Relaxed structures: R-3m RbSmS2(10-11) on R-3m Sb2Te3(0001)

4 cells of RbSmS2(10-11) on 8 of Sb2Te3(0001), with [1-210] along [1-210]; the film is strained by +3.5% and −4.0% in the plane and +1.0% along its normal. The learned potential PET-MAD placed the film on the substrate, for up to three pairs of terminations. DFT then relaxed up to 6 Å on each side of the interface, with the rest of the substrate held and the rest of the film rigid, and the same atoms of each slab alone.

The interface (24 Rb, 48 S, 48 Sb, 24 Sm and 72 Te atoms), relaxed in r2SCAN+rVV10:
216
Lattice="-8.5641 0 0 4.2821 -14.8335 0 0 0 67.2" pbc="T T F"
Te -2.136 -11.125 7.573
Te 2.146 -11.125 7.573
Te -4.277 -7.417 7.573
Te 0.005 -7.417 7.573
Te -6.418 -3.708 7.573
Te -2.136 -3.708 7.573
Te -8.559 0 7.573
Te -4.277 0 7.573
Sb -2.137 -13.594 9.264
Sb 2.145 -13.594 9.264
Sb -4.278 -9.886 9.264
Sb 0.004 -9.886 9.264
Sb -6.419 -6.177 9.264
Sb -2.137 -6.177 9.264
Sb -4.278 -2.469 9.264
Sb 0.004 -2.469 9.264
Te -4.28 -12.359 11.236
Te 0.002 -12.359 11.236
Te -2.139 -8.651 11.236
Te 2.143 -8.651 11.236
Te -4.28 -4.942 11.236
Te 0.002 -4.942 11.236
Te -6.421 -1.234 11.236
Te -2.139 -1.234 11.236
Sb -2.141 -11.125 13.204
Sb 2.141 -11.125 13.204
Sb -4.282 -7.417 13.204
Sb 0 -7.417 13.204
Sb -6.423 -3.708 13.204
Sb -2.141 -3.708 13.204
Sb -4.282 0 13.204
Sb 0 0 13.204
Te -2.141 -13.597 14.905
Te 2.141 -13.597 14.905
Te -4.282 -9.889 14.905
Te 0 -9.889 14.905
Te -6.423 -6.181 14.905
Te -2.141 -6.181 14.905
Te -4.282 -2.472 14.905
Te 0 -2.472 14.905
Te -4.282 -12.361 17.934
Te 0 -12.361 17.934
Te -2.141 -8.653 17.934
Te 2.141 -8.653 17.934
Te -4.282 -4.944 17.934
Te 0 -4.944 17.934
Te -6.423 -1.236 17.934
Te -2.141 -1.236 17.934
Sb -2.141 -11.125 19.635
Sb 2.141 -11.125 19.635
Sb -4.282 -7.417 19.635
Sb 0 -7.417 19.635
Sb -6.423 -3.708 19.635
Sb -2.141 -3.708 19.635
Sb -4.282 0 19.635
Sb 0 0 19.635
Te -2.141 -13.597 21.609
Te 2.141 -13.597 21.609
Te -4.282 -9.889 21.609
Te 0 -9.889 21.609
Te -6.423 -6.181 21.609
Te -2.141 -6.181 21.609
Te -4.282 -2.472 21.609
Te 0 -2.472 21.609
Sb -4.282 -12.361 23.583
Sb 0 -12.361 23.583
Sb -2.141 -8.653 23.583
Sb 2.141 -8.653 23.583
Sb -4.282 -4.944 23.583
Sb 0 -4.944 23.583
Sb -6.423 -1.236 23.583
Sb -2.141 -1.236 23.583
Te -2.141 -11.125 25.284
Te 2.141 -11.125 25.284
Te -4.282 -7.417 25.284
Te 0 -7.417 25.284
Te -6.423 -3.708 25.284
Te -2.141 -3.708 25.284
Te -4.282 0 25.284
Te 0 0 25.284
Te -2.141 -13.597 28.313
Te 2.141 -13.597 28.313
Te -4.282 -9.889 28.313
Te 0 -9.889 28.313
Te -6.423 -6.181 28.313
Te -2.141 -6.181 28.313
Te -4.282 -2.472 28.313
Te 0 -2.472 28.313
Sb -4.282 -12.361 30.014
Sb 0 -12.361 30.014
Sb -2.141 -8.653 30.014
Sb 2.141 -8.653 30.014
Sb -4.282 -4.944 30.014
Sb 0 -4.944 30.014
Sb -6.423 -1.236 30.014
Sb -2.141 -1.236 30.014
Te -4.284 -14.816 32.024
Te 0.002 -14.815 32.023
Te -2.142 -11.127 32.005
Te 2.139 -11.133 31.997
Te -4.288 -7.426 32.004
Te 0.004 -7.415 32.011
Te -6.422 -3.726 31.981
Te -2.141 -3.688 31.958
Sb -2.169 -6.134 33.871
Sb -2.139 -13.574 34.019
Sb 2.139 -13.628 33.959
Sb -4.304 -9.876 34.021
Sb 0.02 -9.861 34.01
Sb -6.394 -6.221 34.004
Sb -4.296 -2.493 33.989
Sb 0.016 -2.462 33.965
Te -2.148 -8.538 35.585
Te -0.01 -4.988 35.621
Te -4.281 -12.356 35.725
Te -0.002 -12.352 35.72
Te -4.276 -4.937 35.698
Te -6.405 -1.242 35.693
Te -2.157 -1.246 35.678
Te 2.142 -8.645 35.759
Rb -2.125 -10.438 38.426
Rb 0.018 -2.772 38.4
S -4.259 -8 39.137
S -0.056 -7.942 39.117
S -2.124 -0.52 39.216
S -6.481 -0.416 39.161
Sm 0.007 -14.046 40.245
Sm -6.422 -6.693 40.196
Sm -2.178 -6.613 40.231
Sm -4.331 -13.96 40.289
S -4.325 -4.918 41.046
S 0.002 -4.864 41.019
S 2.094 -12.281 41.088
S -2.143 -12.25 41.097
Rb -4.347 -9.948 41.806
Rb 0.022 -9.936 41.786
Rb -2.211 -2.559 41.789
Rb -6.39 -2.537 41.753
S -2.153 -7.592 42.743
S 2.113 -7.59 42.741
S -4.307 -0.178 42.755
S -0.017 -0.181 42.758
Sm -4.305 -5.911 43.638
Sm -0.018 -5.897 43.639
Sm -2.16 -13.322 43.665
Sm 2.117 -13.326 43.659
S -4.303 -11.797 44.618
S -0.021 -11.797 44.618
S -6.444 -4.38 44.618
S -2.162 -4.38 44.618
Rb -2.163 -9.335 45.447
Rb 2.119 -9.335 45.447
Rb -4.304 -1.918 45.447
Rb -0.022 -1.918 45.447
S -2.161 -14.29 46.276
S 2.121 -14.29 46.276
S -4.302 -6.873 46.276
S -0.02 -6.873 46.276
Sm -4.303 -12.778 47.235
Sm -0.021 -12.778 47.235
Sm -6.444 -5.362 47.235
Sm -2.162 -5.362 47.235
S -2.162 -11.265 48.195
S 2.12 -11.265 48.195
S -4.303 -3.848 48.195
S -0.021 -3.848 48.195
Rb -4.304 -8.803 49.024
Rb -0.022 -8.803 49.024
Rb -6.445 -1.386 49.024
Rb -2.163 -1.386 49.024
S -4.302 -13.758 49.852
S -0.02 -13.758 49.852
S -6.443 -6.341 49.852
S -2.161 -6.341 49.852
Sm -2.162 -12.246 50.812
Sm 2.12 -12.246 50.812
Sm -4.303 -4.83 50.812
Sm -0.021 -4.83 50.812
S -4.303 -10.733 51.772
S -0.021 -10.733 51.772
S -6.444 -3.316 51.772
S -2.162 -3.316 51.772
Rb -2.163 -8.271 52.601
Rb 2.119 -8.271 52.601
Rb -4.304 -0.854 52.601
Rb -0.022 -0.854 52.601
S -2.161 -13.226 53.429
S 2.121 -13.226 53.429
S -4.302 -5.809 53.429
S -0.02 -5.809 53.429
Sm -4.306 -11.741 54.346
Sm -0.016 -11.719 54.33
Sm -6.439 -4.303 54.33
Sm -2.165 -4.324 54.346
S -2.173 -10.077 55.191
S 2.13 -10.08 55.206
S -4.293 -2.663 55.206
S -0.032 -2.661 55.191
Rb -4.352 -7.7 56.205
Rb 0.031 -7.685 56.178
Rb -6.393 -0.268 56.178
Rb -2.211 -0.283 56.205
S -4.319 -12.789 56.908
S 0.002 -12.716 56.858
S -2.178 -5.372 56.908
S -6.422 -5.299 56.858
Sm -2.143 -11.071 57.615
Sm -0.002 -3.655 57.615
Sm 2.099 -10.979 57.675
Sm -4.324 -3.562 57.675
S -4.256 -9.821 58.745
S -0.068 -9.752 58.711
S -2.115 -2.404 58.745
S -6.491 -2.336 58.711
Rb -2.19 -7.546 59.702
Rb -0.049 -0.129 59.702

The strained slab of R-3m RbSmS2(10-11) alone (24 Rb, 48 S and 24 Sm atoms), relaxed in r2SCAN+rVV10:
96
Lattice="-8.5641 0 0 4.2821 -14.8335 0 0 0 34.56" pbc="T T F"
Rb -2.13 -10.23 6.468
Rb 0.011 -2.813 6.465
S -0.067 -7.954 7.42
S -6.49 -0.537 7.419
S -4.25 -8.025 7.459
S -2.108 -0.608 7.458
Sm 0.002 -14.149 8.508
Sm -6.421 -6.733 8.508
Sm -4.319 -14.056 8.564
Sm -2.179 -6.639 8.564
S 2.093 -12.368 9.343
S -2.135 -12.301 9.284
S -4.33 -4.952 9.343
S 0.006 -4.885 9.284
Rb 0.022 -10.004 10.044
Rb -6.402 -2.587 10.042
Rb -4.342 -10.02 10.072
Rb -2.201 -2.603 10.071
S -2.149 -7.652 11.044
S 2.111 -7.652 11.03
S -4.312 -0.236 11.03
S -0.008 -0.235 11.043
Sm -2.156 -13.367 11.923
Sm 2.118 -13.386 11.928
Sm -4.305 -5.969 11.928
Sm -0.015 -5.951 11.923
S -4.301 -11.858 12.887
S -0.019 -11.858 12.887
S -6.442 -4.442 12.887
S -2.16 -4.442 12.887
Rb -2.16 -9.397 13.716
Rb 2.122 -9.397 13.716
Rb -4.301 -1.98 13.716
Rb -0.019 -1.98 13.716
S -2.159 -14.351 14.544
S 2.123 -14.351 14.544
S -4.3 -6.935 14.544
S -0.018 -6.935 14.544
Sm -4.301 -12.84 15.504
Sm -0.019 -12.84 15.504
Sm -6.442 -5.423 15.504
Sm -2.16 -5.423 15.504
S -2.16 -11.326 16.464
S 2.122 -11.326 16.464
S -4.301 -3.909 16.464
S -0.019 -3.909 16.464
Rb -4.301 -8.864 17.293
Rb -0.019 -8.864 17.293
Rb -6.442 -1.448 17.293
Rb -2.16 -1.448 17.293
S -4.3 -13.819 18.121
S -0.018 -13.819 18.121
S -6.441 -6.403 18.121
S -2.159 -6.403 18.121
Sm -2.16 -12.308 19.081
Sm 2.122 -12.308 19.081
Sm -4.301 -4.891 19.081
Sm -0.019 -4.891 19.081
S -4.301 -10.794 20.041
S -0.019 -10.794 20.041
S -6.442 -3.377 20.041
S -2.16 -3.377 20.041
Rb -2.16 -8.332 20.87
Rb 2.122 -8.332 20.87
Rb -4.301 -0.916 20.87
Rb -0.019 -0.916 20.87
S -2.159 -13.287 21.698
S 2.123 -13.287 21.698
S -4.3 -5.87 21.698
S -0.018 -5.87 21.698
Sm -4.304 -11.803 22.614
Sm -0.014 -11.781 22.599
Sm -6.437 -4.364 22.599
Sm -2.163 -4.386 22.614
S -2.17 -10.139 23.46
S 2.133 -10.141 23.475
S -4.291 -2.725 23.475
S -0.029 -2.722 23.46
Rb 0.033 -7.747 24.447
Rb -6.39 -0.33 24.447
Rb -4.349 -7.761 24.474
Rb -2.208 -0.344 24.474
S 0.004 -12.777 25.127
S -6.419 -5.361 25.127
S -4.317 -12.85 25.177
S -2.176 -5.433 25.177
Sm -2.14 -11.133 25.884
Sm 2.102 -11.04 25.944
Sm 0.001 -3.716 25.884
Sm -4.322 -3.624 25.944
S -4.254 -9.882 27.014
S -0.065 -9.814 26.98
S -2.113 -2.465 27.014
S -6.488 -2.397 26.98
Rb -2.188 -7.607 27.971
Rb -0.046 -0.19 27.971
